Crystal record: CuZnCdInS4 (I-4)

This crystal was built from CuCd2InS4 (I-42m; itself a constructed crystal) by replacing 50% of the Cd by Zn in an ordered pattern.

How was it computed?
The geometry is from PBEsol (GPAW, 550 eV cutoff) under symmetry constraints. Values from the hybrid HSE06 (VASP) and the machine-learned potential PET-OMat-S follow a separate relaxation.

Computing times, on virtual CPUs of a shared Intel Xeon server
Method | k-points | One run
PBEsol (GPAW) | 7×7×7 | 5.9 min on 2 CPUs
r2SCAN (GPAW) | 7×7×7 | 7.2 min on 8 CPUs
HSE06 (VASP) | 3×3×3 | not given
PET-OMat-S | n/a | under 1 s on 1 CPU
One run is the wall time to compute the 8-atom cell from scratch, at fixed geometry with those k-points, plus any analysis of its bands, orbitals and charges, which differs between methods. Semilocal runs correct the energies, forces and stresses of HSE06 (VASP) for a coarse k-mesh, and a single run's time leaves them out.

The formation energy's elemental references include the S8 molecule. The HSE06 k-mesh is coarse, which can put its gap about 0.05 eV off.

Where are the atoms?
The crystal is tetragonal (I-4). Its primitive cell in JSON:
{"lattice_angstrom": [[-2.7746, 2.7746, 5.5241], [2.7746, -2.7746, 5.5241], [2.7746, 2.7746, -5.5241]], "species": ["S", "S", "S", "S", "Cu", "Zn", "Cd", "In"], "fractional": [[0.9014, 0.3723, 0.0293], [0.6277, 0.657, 0.5291], [0.343, 0.8721, 0.9707], [0.1279, 0.0986, 0.4709], [0.0, 0.0, 0.0], [0.25, 0.75, 0.5], [0.75, 0.25, 0.5], [0.5, 0.5, 0.0]]}

What does the calculation predict?
Property | PBEsol | HSE06 | PET-OMat-S
Band gap (eV) | 0.52 | 1.81 | n/a
Formation energy (eV/atom) | −0.624 | −0.729 | −0.607
Volume per atom (Å³) | 21.26 | 21.93 | 22.32
Bulk modulus (GPa) | 73 | n/a | 63
Harmonic-mean electron mass (m_e) | 0.087 | 0.171 | n/a

In PBEsol the gap is direct; the valence edge is mainly Cu d and S p.

What is known of its stability?
At 0 K, PBEsol finds no imaginary vibration at the zone centre.